Relaxed structures: Pm-3m TbZn(110) on Fm-3m MgO(100)

3 cells of TbZn(110) on 6 of MgO(100), with [1-11] along [011]; the film is strained by +2.2% and −3.6% in the plane and +0.4% along its normal. The learned potential PET-MAD placed the film on the substrate, for up to three pairs of terminations. DFT then relaxed up to 6 Å on each side of the interface, with the rest of the substrate held and the rest of the film rigid, and the same atoms of each slab alone.

The interface (54 Mg, 54 O, 15 Tb and 15 Zn atoms), relaxed in r2SCAN+rVV10:
138
Lattice="5.9181 0 0 0 8.8772 0 0 0 43.2" pbc="T T F"
O 1.477 1.479 6.842
O 4.436 1.479 6.842
O 1.477 4.438 6.842
O 4.436 4.438 6.842
O 1.477 7.397 6.842
O 4.436 7.397 6.842
Mg 2.956 0 6.858
Mg 5.915 0 6.858
Mg 2.956 2.959 6.858
Mg 5.915 2.959 6.858
Mg 2.956 5.918 6.858
Mg 5.915 5.918 6.858
Mg 1.477 1.479 8.947
Mg 4.436 1.479 8.947
Mg 1.477 4.439 8.947
Mg 4.436 4.439 8.947
Mg 1.477 7.397 8.947
Mg 4.436 7.397 8.947
O 2.956 -0.001 8.965
O 5.915 -0.001 8.965
O 2.956 2.958 8.965
O 5.915 2.958 8.965
O 2.956 5.918 8.965
O 5.915 5.918 8.965
Mg 2.957 0 11.041
Mg 5.916 0 11.041
Mg 2.957 2.959 11.041
Mg 5.916 2.959 11.041
Mg 2.957 5.918 11.041
Mg 5.916 5.918 11.041
O 1.478 1.479 11.059
O 4.437 1.479 11.059
O 1.478 4.438 11.059
O 4.437 4.438 11.059
O 1.478 7.397 11.059
O 4.437 7.397 11.059
O 0 0 13.141
O 2.959 0 13.141
Mg 1.48 1.48 13.141
Mg 4.439 1.48 13.141
O 0 2.959 13.141
O 2.959 2.959 13.141
Mg 1.48 4.439 13.141
Mg 4.439 4.439 13.141
O 0 5.918 13.141
O 2.959 5.918 13.141
Mg 1.48 7.398 13.141
Mg 4.439 7.398 13.141
Mg 0 0 15.234
Mg 2.959 0 15.234
O 1.48 1.48 15.234
O 4.439 1.48 15.234
Mg 0 2.959 15.234
Mg 2.959 2.959 15.234
O 1.48 4.439 15.234
O 4.439 4.439 15.234
Mg 0 5.918 15.234
Mg 2.959 5.918 15.234
O 1.48 7.398 15.234
O 4.439 7.398 15.234
O 0 0 17.326
O 2.959 0 17.326
Mg 1.48 1.48 17.326
Mg 4.439 1.48 17.326
O 0 2.959 17.326
O 2.959 2.959 17.326
Mg 1.48 4.439 17.326
Mg 4.439 4.439 17.326
O 0 5.918 17.326
O 2.959 5.918 17.326
Mg 1.48 7.398 17.326
Mg 4.439 7.398 17.326
O 1.48 1.479 19.42
O 4.439 1.479 19.425
Mg 2.957 2.962 19.427
Mg 5.917 2.961 19.419
O 1.477 4.437 19.43
O 4.437 4.443 19.429
Mg 0.003 5.919 19.428
Mg 2.956 5.917 19.428
O 1.482 7.399 19.43
O 4.44 7.393 19.429
Mg 0.003 8.874 19.427
Mg 2.961 8.875 19.419
O 2.972 0.005 21.514
Mg 1.48 1.479 21.505
Mg 4.439 1.479 21.508
O 2.957 2.961 21.54
O 5.906 2.954 21.514
Mg 1.471 4.438 21.535
Mg 4.43 4.432 21.523
O 0.022 5.925 21.541
O 2.938 5.911 21.54
Mg 1.488 7.398 21.535
Mg 4.447 7.404 21.524
O 0.003 8.874 21.54
O 1.48 1.479 23.496
Mg 2.969 0.033 23.583
Mg 5.909 2.925 23.582
O 4.441 4.411 23.553
Mg 3.026 5.877 23.646
Mg 5.852 5.958 23.647
O 4.436 7.425 23.554
Mg 2.909 2.976 23.732
Mg 0.051 8.859 23.731
O 1.393 4.45 23.797
O 1.567 7.385 23.796
O 4.439 1.479 23.86
Tb 4.439 1.478 26.289
Tb 0.843 4.418 26.288
Tb 2.119 7.416 26.288
Zn 1.481 1.477 26.482
Zn 3.699 4.577 26.497
Zn 5.181 7.255 26.497
Zn 5.516 3.021 28.72
Zn 3.361 8.814 28.72
Zn 1.479 5.917 28.824
Tb 0.408 0.011 28.878
Tb 2.552 2.945 28.878
Tb 4.438 5.917 28.904
Zn 1.48 1.478 31.347
Tb 4.439 1.478 31.347
Tb 0.494 4.437 31.347
Zn 3.453 4.437 31.347
Tb 2.467 7.396 31.347
Zn 5.426 7.396 31.347
Tb 2.469 2.954 33.836
Tb 4.442 5.913 33.836
Tb 0.496 8.872 33.836
Zn 5.43 2.958 33.941
Zn 1.485 5.917 33.941
Zn 3.458 8.876 33.941
Zn 1.489 1.47 36.261
Zn 3.462 4.429 36.261
Zn 5.435 7.388 36.261
Tb 4.447 1.473 36.4
Tb 0.502 4.432 36.4
Tb 2.474 7.391 36.4

The strained slab of Pm-3m TbZn(110) alone (15 Tb and 15 Zn atoms), relaxed in r2SCAN+rVV10:
30
Lattice="5.9181 0 0 0 8.8772 0 0 0 24" pbc="T T F"
Tb 4.441 1.474 7.001
Tb 0.496 4.434 7.001
Tb 2.469 7.393 7.001
Zn 1.483 1.473 7.133
Zn 3.455 4.432 7.133
Zn 5.428 7.391 7.133
Zn 5.424 2.956 9.419
Zn 1.479 5.915 9.419
Zn 3.451 8.874 9.419
Tb 2.465 2.954 9.529
Tb 4.437 5.913 9.529
Tb 0.492 8.873 9.529
Zn 1.478 1.477 11.998
Tb 4.437 1.477 11.998
Tb 0.491 4.436 11.998
Zn 3.45 4.436 11.998
Tb 2.464 7.395 11.998
Zn 5.423 7.395 11.998
Tb 2.466 2.953 14.487
Tb 4.439 5.912 14.487
Tb 0.494 8.871 14.487
Zn 5.428 2.957 14.592
Zn 1.482 5.916 14.592
Zn 3.455 8.875 14.592
Zn 1.487 1.469 16.913
Zn 3.459 4.428 16.913
Zn 5.432 7.387 16.913
Tb 4.445 1.472 17.051
Tb 0.499 4.431 17.051
Tb 2.472 7.39 17.051
